Relaxed point defects in MgZnSi2As4 (I-4)

Each is one defect in a periodic cell, named by the atoms that it adds and removes. Nearby atoms may have rearranged, and its site needn't be the most stable one. Unless it was free, the lattice is the bulk crystal's, which may come from another functional.

Ge in place of one As atom (As23GeMg6Si12Zn6, charge +1), relaxed in r2SCAN:
48
Lattice="2.8709 -8.6127 -5.4465 2.8709 8.6127 -5.4465 8.6127 -2.8709 5.4465" pbc="T T T"
Zn 5.687 -2.923 -8.298
As 7.144 -1.376 -7.031
As 4.28 1.311 -6.993
As 4.344 -4.357 -6.788
Si 5.783 0.03 -5.807
Mg 8.594 -2.868 -5.517
Si 5.716 -5.675 -5.396
Mg 8.607 2.808 -5.419
Mg 3.002 -2.687 -5.308
As 4.437 -7.123 -4.067
As 12.747 -4.365 -4.134
As 10.176 -1.399 -4.127
As 4.417 4.31 -4.13
As 7.082 -4.323 -4.022
As 4.786 -1.035 -3.847
Ge 6.684 0.945 -3.816
Si 5.761 -8.623 -2.803
Zn 2.86 -5.709 -2.795
Si 11.44 -2.901 -2.82
Zn 8.622 -5.736 -2.664
Zn 8.673 -0.062 -2.738
Si 5.634 2.849 -2.729
Si 11.474 2.844 -2.716
Zn 8.603 5.744 -2.727
Si 5.858 -2.874 -2.645
Zn 2.812 0.092 -2.616
As 7.186 4.137 -1.458
As 10.007 -9.899 -1.41
As 7.19 -7.344 -1.392
As 4.268 -4.185 -1.395
As 10.056 -4.169 -1.351
As 1.489 -1.596 -1.408
As 9.989 1.544 -1.408
As 7.308 -1.588 -1.31
As 4.215 1.625 -1.299
Si 8.636 -8.605 -0.022
Si 2.873 -2.885 -0.014
Mg 11.456 -0.057 -0.038
Mg 5.759 0.009 -0.01
Si 8.565 2.85 -0.049
Si 8.648 -2.904 0.07
As 9.928 -7.157 1.356
As 7.303 -4.295 1.429
As 4.194 -1.491 1.353
As 7.294 1.494 1.409
As 9.906 -1.451 1.452
Si 8.602 0.056 2.761
Mg 8.617 -2.868 5.418

Ge in place of one As atom (As23GeMg6Si12Zn6, charge +3), relaxed in r2SCAN:
48
Lattice="2.8709 -8.6127 -5.4465 2.8709 8.6127 -5.4465 8.6127 -2.8709 5.4465" pbc="T T T"
Zn 5.666 -2.955 -8.27
As 7.143 -1.406 -7.044
As 4.279 1.315 -6.988
As 4.346 -4.374 -6.769
Si 5.773 -0.005 -5.8
Mg 8.575 -2.869 -5.506
Mg 8.598 2.833 -5.453
Si 11.494 -0.002 -5.436
Si 5.753 5.729 -5.433
Si 5.707 -5.673 -5.343
Mg 2.994 -2.684 -5.291
As 4.437 -7.147 -4.061
As 12.757 -4.369 -4.103
As 10.172 -1.428 -4.12
As 4.427 4.273 -4.149
As 7.096 -4.336 -4.008
As 4.763 -1.048 -3.855
Ge 6.656 0.922 -3.794
Si 5.757 -8.633 -2.777
Zn 2.853 -5.732 -2.793
Si 11.434 -2.92 -2.777
Zn 8.697 -0.105 -2.695
Si 11.48 2.837 -2.674
Zn 8.595 -5.752 -2.629
Si 5.849 -2.875 -2.644
Zn 2.809 0.08 -2.615
Si 5.623 2.889 -2.636
As 9.995 -9.915 -1.378
As 7.188 -7.362 -1.374
As 4.242 -4.176 -1.431
As 1.495 -1.593 -1.397
As 9.927 1.561 -1.416
As 7.245 4.128 -1.448
As 10.027 -4.183 -1.34
As 7.297 -1.586 -1.311
As 4.186 1.627 -1.296
Mg 11.424 -0.082 -0.034
Mg 5.744 0.012 0.004
Si 8.549 2.839 0.045
Si 8.643 -2.906 0.109
As 9.922 -7.155 1.36
As 7.287 -4.309 1.434
As 4.202 -1.497 1.368
As 7.269 1.469 1.449
As 9.887 -1.446 1.477
Zn 5.748 -2.848 2.733
Si 8.583 0.043 2.812
Mg 8.613 -2.88 5.438

Ge in place of one As atom (As23GeMg6Si12Zn6, charge +2, atomic moments summing to 0.6 μB), relaxed in r2SCAN:
48
Lattice="2.8709 -8.6127 -5.4465 2.8709 8.6127 -5.4465 8.6127 -2.8709 5.4465" pbc="T T T"
Zn 5.682 -2.934 -8.295
As 7.15 -1.388 -7.047
As 4.286 1.323 -7
As 4.348 -4.36 -6.791
Si 5.779 0.013 -5.815
Mg 8.588 -2.865 -5.518
Si 5.714 -5.668 -5.383
Mg 8.603 2.821 -5.439
Mg 3.001 -2.683 -5.313
As 4.443 -7.13 -4.075
As 12.758 -4.36 -4.125
As 10.181 -1.409 -4.135
As 4.429 4.294 -4.149
As 7.09 -4.326 -4.025
As 4.775 -1.037 -3.859
Ge 6.67 0.935 -3.815
Si 5.764 -8.623 -2.801
Zn 2.865 -5.712 -2.807
Si 11.443 -2.903 -2.806
Zn 8.612 -5.738 -2.655
Si 5.856 -2.87 -2.654
Zn 8.687 -0.085 -2.727
Si 11.481 2.846 -2.706
Si 5.632 2.875 -2.684
Zn 2.813 0.092 -2.621
As 7.224 4.136 -1.46
As 10.007 -9.902 -1.402
As 7.191 -7.346 -1.391
As 4.261 -4.177 -1.42
As 10.047 -4.172 -1.356
As 1.494 -1.591 -1.41
As 9.957 1.559 -1.426
As 7.304 -1.583 -1.318
As 4.206 1.627 -1.302
Si 8.634 -8.603 -0.018
Si 2.882 -2.879 -0.011
Mg 11.44 -0.066 -0.045
Mg 5.756 0.013 -0.007
Si 8.563 2.849 -0.005
Si 8.65 -2.902 0.077
As 9.929 -7.151 1.348
As 7.297 -4.296 1.423
As 4.201 -1.492 1.354
As 7.286 1.486 1.424
As 9.899 -1.447 1.454
Zn 5.744 -2.85 2.72
Si 8.598 0.052 2.776
Mg 8.62 -2.868 5.419

Ge in place of one As atom (As47GeMg12Si24Zn12, charge -1), relaxed in r2SCAN:
96
Lattice="-8.6127 -8.6127 -5.4465 8.6127 -8.6127 -5.4465 5.7418 -5.7418 10.8931" pbc="T T T"
As 1.581 -15.739 -9.488
Zn -0.009 -14.36 -8.149
As 1.383 -18.528 -6.852
As -4.338 -12.787 -6.84
As 1.403 -12.774 -6.847
Mg 2.867 -20.067 -5.437
Si 0.027 -17.204 -5.425
Mg -2.837 -14.357 -5.443
Mg 2.882 -14.355 -5.448
Si -0.01 -11.497 -5.442
Si 5.75 -11.479 -5.44
Mg -8.604 -8.607 -5.438
Mg -2.866 -8.617 -5.446
Mg 2.865 -8.617 -5.445
Ge 1.338 -15.815 -4.07
As 4.456 -12.869 -4.053
As -4.454 -10.086 -4.054
As 1.291 -10.099 -4.055
As 7.038 -10.082 -4.052
As -1.284 -7.135 -4.053
As 4.437 -7.144 -4.052
As 4.453 -18.608 -4.028
As -1.298 -12.866 -4.027
Zn 2.834 -17.18 -2.768
Si 0.033 -14.378 -2.744
Si 5.737 -14.351 -2.711
Zn -2.877 -11.48 -2.728
Zn 2.861 -11.495 -2.714
Zn 8.621 -11.478 -2.731
Si -5.748 -8.618 -2.712
Si 0.005 -8.62 -2.72
Si 5.736 -8.609 -2.718
Zn -2.868 -5.747 -2.728
Zn 2.869 -5.739 -2.726
As 4.271 -21.389 -1.386
As -1.482 -15.621 -1.391
As 4.274 -15.65 -1.382
As 1.466 -13.048 -1.381
As 7.225 -13.049 -1.407
As -1.474 -9.913 -1.39
As 4.264 -9.915 -1.394
As -4.251 -7.321 -1.41
As 1.479 -7.319 -1.397
As 7.216 -7.343 -1.399
As -1.473 -4.169 -1.396
Mg 0.005 -17.214 -0.041
Mg 5.74 -17.225 0.013
Si 2.869 -14.345 -0.009
Si 8.617 -14.335 -0.002
Mg 0.005 -11.485 0.016
Mg 5.738 -11.495 0.007
Si -2.872 -8.615 0.002
Si 2.879 -8.609 0.004
Mg 0 -5.749 0.001
Si 2.876 -2.876 -0.003
As 4.159 -18.712 1.399
As 1.578 -15.751 1.387
As 7.326 -15.733 1.39
As -1.581 -12.97 1.401
As 4.157 -12.964 1.402
As 9.91 -12.951 1.401
As 1.579 -9.993 1.407
As 7.313 -10.022 1.378
As -1.583 -7.215 1.398
As 4.179 -7.218 1.399
As 1.581 -4.27 1.387
Si 2.872 -17.225 2.721
Si 8.608 -17.211 2.727
Zn 0.004 -14.36 2.718
Zn 5.74 -14.349 2.724
Zn 11.478 -14.344 2.736
Si -2.867 -11.483 2.724
Si 2.878 -11.476 2.731
Si 8.61 -11.467 2.726
Zn -0.007 -8.603 2.729
Zn 5.774 -8.613 2.725
Si 2.88 -5.737 2.725
As 4.352 -15.932 4.045
As 10.109 -10.189 4.041
As 10.092 -15.929 4.057
As 1.397 -12.778 4.051
As 7.143 -12.778 4.05
As -1.393 -10.187 4.056
As 4.357 -10.181 4.054
As 1.398 -7.029 4.053
As 4.337 -4.433 4.062
Si 5.751 -11.483 5.444
Mg 2.874 -8.611 5.45
Si 0.003 -11.481 5.451
Si 11.468 -11.489 5.451
Si 5.73 -5.747 5.451
As 1.293 -10.084 6.847
As 7.046 -10.078 6.831
As 4.436 -7.129 6.858
Si 5.743 -8.611 8.17
As 7.221 -7.318 9.498

Ge in place of one As atom (As47GeMg12Si24Zn12, atomic moments summing to 0.5 μB), relaxed in r2SCAN:
96
Lattice="-8.6127 -8.6127 -5.4465 8.6127 -8.6127 -5.4465 5.7418 -5.7418 10.8931" pbc="T T T"
As 1.573 -15.744 -9.497
Zn -0.01 -14.356 -8.174
As 1.386 -18.542 -6.87
As -4.341 -12.783 -6.844
As 1.391 -12.827 -6.797
Mg -2.862 -14.359 -5.445
Mg 2.933 -14.387 -5.4
Si -0.01 -11.494 -5.434
Si 5.75 -11.49 -5.444
Mg -2.862 -8.619 -5.449
Mg 8.613 -8.616 -5.442
As 4.477 -18.638 -4.057
As -4.452 -10.088 -4.058
As 1.295 -10.096 -4.057
As 4.432 -7.123 -4.078
Ge 1.239 -15.923 -3.984
As -1.324 -12.853 -4.038
As 4.46 -12.869 -4.023
As 7.036 -10.097 -4.05
As -1.289 -7.139 -4.048
Zn 2.969 -17.181 -2.771
Si -0.015 -14.327 -2.719
Si 5.76 -14.348 -2.699
Zn -2.888 -11.468 -2.717
Zn 2.86 -11.479 -2.708
Zn 8.626 -11.502 -2.743
Si -5.755 -8.623 -2.731
Si 0.009 -8.618 -2.722
Si 5.723 -8.607 -2.749
Zn -2.873 -5.745 -2.724
Zn 2.869 -5.74 -2.724
As 4.271 -21.388 -1.391
As -1.486 -15.636 -1.387
As 4.297 -15.639 -1.363
As 7.24 -13.055 -1.387
As 1.469 -13.041 -1.38
As -1.466 -9.912 -1.395
As 4.267 -9.905 -1.398
As -4.263 -7.339 -1.401
As 1.482 -7.321 -1.401
As 7.191 -7.319 -1.435
As -1.472 -4.175 -1.397
Si 8.594 -8.61 -0.064
Si 2.872 -20.079 -0.015
Mg 0.003 -17.216 -0.011
Mg 5.758 -17.231 0.018
Si 8.622 -14.361 0.014
Si 2.866 -14.345 0.001
Mg 0.004 -11.476 0.023
Mg 5.742 -11.485 0.001
Mg 11.473 -11.476 0.004
Si -2.854 -8.617 0.001
Si 2.876 -8.609 0.003
Mg 0.004 -5.753 -0.005
Si 2.875 -2.876 -0.004
As 4.164 -18.7 1.394
As 7.326 -15.757 1.422
As 1.581 -15.748 1.396
As -1.57 -12.973 1.401
As 4.163 -12.959 1.399
As 9.908 -12.96 1.406
As 1.582 -9.994 1.407
As 7.318 -9.989 1.389
As -1.573 -7.216 1.404
As 4.169 -7.218 1.399
As 1.586 -4.281 1.382
Si 2.875 -17.224 2.725
Zn 0.005 -14.361 2.726
Zn 11.478 -14.351 2.735
Zn 5.743 -14.347 2.727
Si -2.853 -11.494 2.73
Si 2.874 -11.478 2.729
Si 8.615 -11.462 2.713
Zn 0.001 -8.609 2.732
Zn 5.743 -8.606 2.731
Si 2.876 -5.742 2.731
Si 8.615 -17.251 2.754
As 4.359 -15.935 4.046
As 7.143 -12.764 4.049
As 10.109 -10.147 4.012
As 10.092 -15.943 4.061
As 1.4 -12.782 4.052
As -1.387 -10.191 4.055
As 4.349 -10.184 4.055
As 1.4 -7.04 4.059
As 4.342 -4.439 4.06
Mg 8.605 -14.358 5.437
Si 0.004 -11.489 5.45
Si 5.743 -11.479 5.45
Mg 2.872 -8.615 5.458
Si 5.732 -5.74 5.459
As 1.292 -10.097 6.849
As 7.04 -10.086 6.839
As 4.44 -7.132 6.856
Si 5.744 -8.61 8.173
As 7.22 -7.319 9.5

Li in place of one Mg atom (As24LiMg5Si12Zn6, atomic moments summing to 0.5 μB), loosely relaxed in r2SCAN:
48
Lattice="2.8709 -8.6127 -5.4465 2.8709 8.6127 -5.4465 8.6127 -2.8709 5.4465" pbc="T T T"
Zn 5.722 -2.837 -8.213
As 4.366 -4.437 -6.865
As 7.122 -1.289 -6.855
As 4.358 1.288 -6.851
Mg 8.61 -2.874 -5.461
Si 5.73 -5.755 -5.433
Mg 2.872 -2.887 -5.448
Si 5.733 -0.006 -5.436
Si 11.496 -0.012 -5.434
As 4.401 -7.207 -4.151
As 7.04 -4.351 -4.054
As 12.827 -4.271 -4.138
As 10.187 -1.407 -4.055
As 7.043 1.388 -4.053
As 4.446 4.35 -4.06
As 4.439 -1.405 -4.046
Zn 2.898 -5.789 -2.762
Si 5.724 -8.593 -2.737
Zn 8.622 -5.743 -2.724
Si 5.742 -2.881 -2.719
Si 11.5 -2.897 -2.735
Zn 2.841 -0.031 -2.7
Zn 8.617 -0.006 -2.723
Si 5.742 2.867 -2.723
As 10.028 -9.933 -1.361
As 7.237 -7.325 -1.406
As 4.257 -4.184 -1.412
As 10.012 -4.172 -1.397
As 7.228 -1.582 -1.395
As 4.252 1.575 -1.41
As 10.007 1.576 -1.405
As 7.23 4.165 -1.404
As 1.44 -1.536 -1.336
Mg 5.749 -5.743 0.001
Si 2.865 -2.867 -0.006
Si 8.621 -2.877 0.006
Mg 5.741 0.004 -0.006
Mg 11.485 -0.001 -0.009
Si 8.637 2.88 0.019
As 9.92 -7.229 1.408
As 7.33 -4.276 1.394
As 4.174 -1.474 1.4
As 9.917 -1.476 1.396
As 7.32 1.478 1.388
Si 8.642 -5.736 2.747
Zn 5.778 -2.869 2.74
Si 8.606 -0.014 2.744
Li 8.603 -2.868 5.42

Li in place of one Mg atom (As48LiMg11Si24Zn12, charge -1), relaxed in r2SCAN:
96
Lattice="-8.6127 -8.6127 -5.4465 8.6127 -8.6127 -5.4465 5.7418 -5.7418 10.8931" pbc="T T T"
As 1.532 -15.807 -9.568
Zn 0.026 -14.393 -8.212
As 1.39 -12.786 -6.857
As 1.399 -18.519 -6.85
As -4.349 -12.773 -6.838
Si -0.001 -17.223 -5.461
Mg 2.874 -14.353 -5.453
Si 0.002 -11.487 -5.456
Si 5.761 -11.465 -5.427
Mg -2.883 -8.617 -5.446
Mg 2.883 -8.613 -5.446
Li 8.61 -8.613 -5.447
As 4.449 -18.622 -4.05
As 1.291 -15.83 -4.055
As -1.297 -12.875 -4.053
As 4.449 -12.876 -4.055
As -4.46 -10.093 -4.05
As 1.294 -10.092 -4.055
As 7.079 -10.033 -4.12
As -1.297 -7.136 -4.055
As 4.456 -7.132 -4.051
Zn 8.591 -11.444 -2.767
Si 5.762 -8.634 -2.751
Zn 2.871 -17.227 -2.73
Si -0.001 -14.353 -2.722
Si 5.741 -14.348 -2.717
Zn -2.88 -11.478 -2.73
Zn 2.877 -11.483 -2.725
Si -5.761 -8.587 -2.746
Si 0 -8.611 -2.722
Zn -2.87 -5.732 -2.721
Zn 2.88 -5.738 -2.732
As -1.474 -15.651 -1.391
As 4.264 -15.65 -1.391
As 1.475 -13.056 -1.395
As 7.229 -13.049 -1.409
As -1.475 -9.91 -1.394
As 4.271 -9.906 -1.401
As -4.267 -7.316 -1.405
As 1.475 -7.311 -1.398
As 7.214 -7.319 -1.407
As -1.478 -4.159 -1.396
As 4.326 -21.435 -1.328
Mg 5.742 -17.236 0.005
Si 2.864 -14.357 0.006
Si 8.616 -14.346 0
Mg -0.007 -11.489 0.013
Mg 5.743 -11.485 -0.006
Mg 11.479 -11.479 0
Si -2.878 -8.61 -0.002
Si 2.873 -8.612 -0.007
Mg -0.003 -5.732 0.004
Mg 5.743 -5.746 -0.009
Si 2.849 -2.849 -0.022
As 4.16 -18.714 1.395
As 1.568 -15.74 1.411
As 7.323 -15.747 1.393
As -1.584 -12.958 1.406
As 4.161 -12.958 1.396
As 9.915 -12.966 1.407
As 1.578 -10.001 1.395
As 7.321 -10.004 1.391
As -1.581 -7.219 1.397
As 4.163 -7.219 1.395
As 1.58 -4.256 1.394
Si 2.87 -17.232 2.719
Si 8.621 -17.223 2.732
Zn 5.745 -14.354 2.719
Si 2.865 -11.483 2.732
Si 8.62 -11.477 2.724
Zn -0.006 -8.616 2.729
Zn 5.744 -8.612 2.72
Si 2.869 -5.734 2.723
Zn -0.041 -14.377 2.763
Zn 11.523 -14.328 2.76
Si -2.895 -11.498 2.752
As 4.346 -15.93 4.046
As -1.393 -10.194 4.05
As 10.1 -15.93 4.05
As 1.386 -12.776 4.052
As 7.14 -12.776 4.05
As 4.347 -10.185 4.051
As 10.092 -10.185 4.054
As 1.398 -7.036 4.052
As 4.35 -4.447 4.053
Si 5.745 -11.48 5.449
Si 11.502 -11.502 5.424
Si -0.02 -11.5 5.466
Mg 2.871 -8.611 5.459
Mg 8.615 -8.616 5.458
Si 5.741 -5.742 5.457
As 1.286 -10.092 6.84
As 4.449 -7.138 6.849
As 7.03 -10.087 6.85
Si 5.762 -8.592 8.199
As 7.156 -7.271 9.563

B in place of one Si atom (As24BMg6Si11Zn6, charge -1), loosely relaxed in r2SCAN:
48
Lattice="2.8709 -8.6127 -5.4465 2.8709 8.6127 -5.4465 8.6127 -2.8709 5.4465" pbc="T T T"
Mg 5.752 -0.004 -10.884
Zn 5.792 -2.811 -8.09
Si 8.549 -0.007 -8.1
Zn 5.709 2.819 -8.074
As 4.351 -4.448 -6.836
As 7.029 -1.176 -6.671
As 4.475 1.172 -6.674
Mg 8.604 -2.848 -5.479
B 5.744 -0.008 -5.454
Mg 2.9 2.841 -5.486
Mg 8.556 2.852 -5.451
Si 5.74 -5.755 -5.446
Mg 2.909 -2.847 -5.399
Si 11.488 -0.005 -5.429
Si 5.732 5.744 -5.448
As 4.568 -1.274 -4.215
As 6.916 1.283 -4.224
As 7.044 -4.348 -4.057
As 4.431 -7.125 -4.023
As 12.794 -4.364 -4.034
As 10.219 -1.421 -4.024
As 4.423 4.358 -4.038
Si 5.733 -2.806 -2.803
Zn 2.94 -0.035 -2.81
Zn 8.547 0.024 -2.824
Si 5.746 2.803 -2.8
Zn 8.614 -5.738 -2.719
Si 11.558 -2.865 -2.661
Zn 8.6 5.734 -2.719
As 10.007 -9.912 -1.39
As 7.224 -7.319 -1.38
As 10.018 -4.172 -1.384
As 4.274 -4.118 -1.427
As 1.494 -1.559 -1.423
As 7.216 -1.564 -1.413
As 4.259 1.561 -1.41
As 9.989 1.553 -1.43
As 7.204 4.125 -1.421
Si 8.603 -2.871 -0.015
Mg 5.716 -0.018 0.01
Si 8.618 2.859 -0.006
As 9.931 -7.233 1.426
As 7.295 -4.274 1.376
As 4.124 -1.469 1.439
As 9.91 -1.481 1.387
As 7.311 1.467 1.391
Si 8.609 -5.742 2.712
Si 8.618 -0.006 2.717

B in place of one Si atom (As24BMg6Si11Zn6, charge +1), loosely relaxed in r2SCAN:
48
Lattice="2.8709 -8.6127 -5.4465 2.8709 8.6127 -5.4465 8.6127 -2.8709 5.4465" pbc="T T T"
Zn 5.68 -2.919 -8.185
Si 8.548 0.1 -8.116
As 6.677 -0.934 -6.86
As 4.785 0.907 -6.863
As 4.32 -4.435 -6.826
Mg 2.883 -8.591 -5.452
Si 5.76 -5.708 -5.472
Mg 8.633 -2.889 -5.466
Mg 2.904 2.872 -5.493
Mg 2.905 -2.848 -5.362
Mg 8.565 2.85 -5.383
Si 5.722 5.767 -5.421
B 5.715 -0.021 -5.145
As 4.437 -7.059 -4.07
As 12.79 -4.403 -4.126
As 7.03 -4.294 -4.061
As 4.52 -1.304 -4.08
As 6.942 1.289 -4.126
As 10.226 -1.4 -4.047
As 4.443 4.326 -4.046
Zn 8.567 -0.003 -2.769
Zn 2.934 -5.69 -2.661
Zn 8.613 -5.723 -2.74
Si 11.532 -2.98 -2.724
Si 5.739 -2.807 -2.715
Zn 2.897 -0.019 -2.734
Si 5.738 2.798 -2.747
As 10.027 -9.9 -1.414
As 7.222 -7.281 -1.353
As 10.017 -4.196 -1.373
As 1.48 -1.564 -1.393
As 7.228 -1.553 -1.368
As 9.991 1.549 -1.445
As 4.256 1.564 -1.381
As 7.22 4.131 -1.443
As 4.297 -4.112 -1.343
Si 8.649 -8.608 0.003
Si 8.618 -2.875 -0.005
Si 8.582 2.818 -0.028
Mg 5.689 -0.028 0.052
As 7.316 -4.26 1.395
As 9.955 -1.495 1.365
As 7.298 1.46 1.396
As 9.927 -7.236 1.458
As 4.082 -1.462 1.505
Si 8.609 -5.73 2.73
Zn 5.751 -2.862 2.733
Si 8.638 0.002 2.694

B in place of one Si atom (As24BMg6Si11Zn6, atomic moments summing to 0.5 μB), loosely relaxed in r2SCAN:
48
Lattice="2.8709 -8.6127 -5.4465 2.8709 8.6127 -5.4465 8.6127 -2.8709 5.4465" pbc="T T T"
Zn 5.768 -2.832 -8.104
Si 8.547 0 -8.092
Zn 5.716 2.849 -8.075
As 4.343 -4.44 -6.841
As 6.976 -1.161 -6.698
As 4.516 1.15 -6.708
Mg 8.598 -2.858 -5.495
Mg 2.903 2.85 -5.507
Si 5.732 -5.756 -5.445
Mg 2.899 -2.845 -5.401
B 5.734 -0.01 -5.394
Mg 8.555 2.855 -5.44
Si 5.721 5.75 -5.444
As 4.56 -1.287 -4.203
As 6.916 1.287 -4.214
As 12.791 -4.36 -4.057
As 7.034 -4.337 -4.069
As 4.417 -7.122 -4.027
As 10.214 -1.417 -4.05
As 4.42 4.352 -4.048
Si 5.728 -2.806 -2.779
Zn 2.921 -0.033 -2.811
Zn 8.547 0.023 -2.82
Si 5.736 2.801 -2.792
Zn 8.615 -5.738 -2.729
Si 11.543 -2.877 -2.662
Zn 8.603 5.735 -2.732
As 10.002 -9.904 -1.416
As 7.221 -7.307 -1.387
As 10.004 -4.174 -1.394
As 4.272 -4.116 -1.413
As 1.493 -1.555 -1.428
As 7.22 -1.556 -1.414
As 4.245 1.556 -1.419
As 9.986 1.554 -1.446
As 7.203 4.133 -1.444
Si 8.624 -8.611 0.012
Si 8.601 -2.867 -0.014
Mg 0.004 0.005 -0.009
Mg 5.706 -0.013 0.008
Si 8.608 2.857 -0.016
As 9.928 -7.229 1.422
As 7.299 -4.271 1.371
As 4.117 -1.465 1.437
As 9.92 -1.476 1.365
As 7.307 1.469 1.379
Si 8.606 -5.736 2.714
Si 8.623 0.001 2.71

Cu in place of one Zn atom (As24CuMg6Si12Zn5, charge +2, atomic moments summing to 0.6 μB), relaxed in r2SCAN:
48
Lattice="2.8709 -8.6127 -5.4465 2.8709 8.6127 -5.4465 8.6127 -2.8709 5.4465" pbc="T T T"
Mg 5.734 0.034 -10.864
Zn 5.734 -2.886 -8.183
Cu 5.744 2.865 -8.156
Si 8.625 -0.017 -8.11
As 4.419 1.291 -6.956
As 7.109 -1.316 -6.852
As 4.378 -4.452 -6.843
Mg 8.613 -2.887 -5.453
Si 5.735 -5.742 -5.394
Mg 2.889 -2.894 -5.431
Si 5.751 0.011 -5.429
Si 11.513 -0.018 -5.395
Si 5.725 5.75 -5.431
As 12.794 -4.359 -4.066
As 4.437 -1.382 -4.062
As 10.183 -1.421 -4.06
As 4.438 4.332 -4.071
As 4.435 -7.126 -3.979
As 7.054 -4.341 -4.036
As 7.04 1.413 -4.05
Zn 8.612 -5.756 -2.715
Si 5.759 -2.851 -2.711
Si 11.478 -2.909 -2.714
Zn 2.877 0.022 -2.729
Zn 8.625 -0.004 -2.746
Si 5.726 2.876 -2.7
Si 11.473 2.892 -2.692
As 4.189 -4.155 -1.506
As 10.008 -9.906 -1.422
As 7.252 -7.319 -1.37
As 9.994 -4.191 -1.389
As 7.251 -1.562 -1.403
As 1.495 -1.539 -1.402
As 4.247 1.57 -1.384
As 9.981 1.579 -1.422
As 7.239 4.172 -1.416
Mg 11.513 0.006 -0.072
Mg 5.7 -5.73 -0.048
Si 8.628 -2.865 0.014
Mg 5.755 0.008 -0.002
Si 8.605 2.869 0.013
As 7.309 -4.271 1.352
As 4.172 -1.462 1.383
As 9.948 -1.462 1.366
As 7.32 1.473 1.396
As 9.95 -7.237 1.463
Zn 5.747 -2.873 2.718
Si 8.635 0.005 2.725

Cu in place of one Zn atom (As48CuMg12Si24Zn11, charge -1), relaxed in r2SCAN:
96
Lattice="-8.6127 -8.6127 -5.4465 8.6127 -8.6127 -5.4465 5.7418 -5.7418 10.8931" pbc="T T T"
Mg 0.01 -17.196 -10.849
As 1.543 -15.701 -9.444
Cu -0.001 -14.357 -8.169
As 1.348 -12.811 -6.898
As 1.397 -18.515 -6.839
As -4.345 -12.775 -6.844
Mg -2.839 -14.371 -5.488
Mg 2.836 -14.342 -5.484
Si -5.739 -11.48 -5.452
Si 0.02 -11.498 -5.47
Mg -2.872 -8.622 -5.45
Si 5.736 -11.481 -5.442
Mg 2.876 -8.618 -5.437
As 1.289 -15.837 -4.06
As -1.294 -12.875 -4.062
As 4.433 -12.888 -4.061
As 1.285 -10.091 -4.053
As 4.451 -7.138 -4.052
As 4.445 -18.618 -4.045
As -4.451 -10.094 -4.048
As 7.026 -10.089 -4.049
As -1.301 -7.132 -4.049
Zn 2.858 -17.222 -2.722
Si -0.002 -14.355 -2.736
Si 5.732 -14.357 -2.721
Zn -2.868 -11.488 -2.733
Zn 2.864 -11.483 -2.729
Zn 8.608 -11.47 -2.719
Si -5.758 -8.597 -2.744
Si -0.001 -8.611 -2.722
Si 5.756 -8.597 -2.7
Zn -2.889 -5.737 -2.726
Zn 2.879 -5.744 -2.723
As 7.264 -7.287 -1.452
As 4.262 -21.39 -1.383
As -1.478 -15.651 -1.4
As 4.271 -15.665 -1.384
As 1.475 -13.063 -1.403
As 7.217 -13.061 -1.402
As -1.477 -9.91 -1.394
As 4.262 -9.912 -1.401
As -4.272 -7.322 -1.397
As 1.474 -7.315 -1.394
As -1.482 -4.167 -1.395
Si 2.881 -20.074 0.021
Mg 5.724 -17.262 0.043
Mg 0.004 -17.226 -0.003
Si 2.865 -14.361 -0.004
Si 8.608 -14.357 0.001
Mg 0.002 -11.488 0
Mg 5.741 -11.483 -0.001
Mg 11.479 -11.479 -0.001
Si -2.878 -8.613 -0.001
Si 2.874 -8.614 -0.004
Si 8.588 -8.599 -0.021
Mg -0.002 -5.741 0.004
As 7.319 -15.751 1.395
As 1.571 -15.744 1.4
As -1.582 -12.958 1.398
As 4.161 -12.964 1.39
As 9.903 -12.961 1.395
As 1.577 -10.003 1.397
As 7.317 -10.006 1.392
As -1.582 -7.221 1.396
As 4.171 -7.211 1.381
As 1.574 -4.256 1.396
As 4.193 -18.754 1.452
Si 2.883 -17.242 2.702
Si 8.595 -17.237 2.747
Zn -0.005 -14.351 2.729
Zn 5.734 -14.364 2.723
Zn 11.482 -14.347 2.733
Si -2.874 -11.481 2.738
Si 2.869 -11.488 2.725
Si 8.606 -11.482 2.725
Zn -0.007 -8.614 2.727
Zn 5.737 -8.612 2.716
Si 2.872 -5.739 2.717
As 4.342 -15.938 4.049
As 10.09 -15.93 4.048
As 4.346 -10.187 4.049
As 10.086 -10.195 4.049
As 1.397 -7.036 4.048
As 4.346 -4.444 4.049
As 1.394 -12.776 4.055
As 7.134 -12.786 4.054
As -1.393 -10.188 4.058
Si 5.74 -11.484 5.447
Si 5.741 -5.741 5.445
Si -0.017 -11.504 5.466
Mg 2.865 -8.618 5.454
As 1.281 -10.085 6.839
As 7.034 -10.089 6.845
As 4.444 -7.133 6.843
Si 5.74 -8.609 8.178
As 7.205 -7.306 9.509
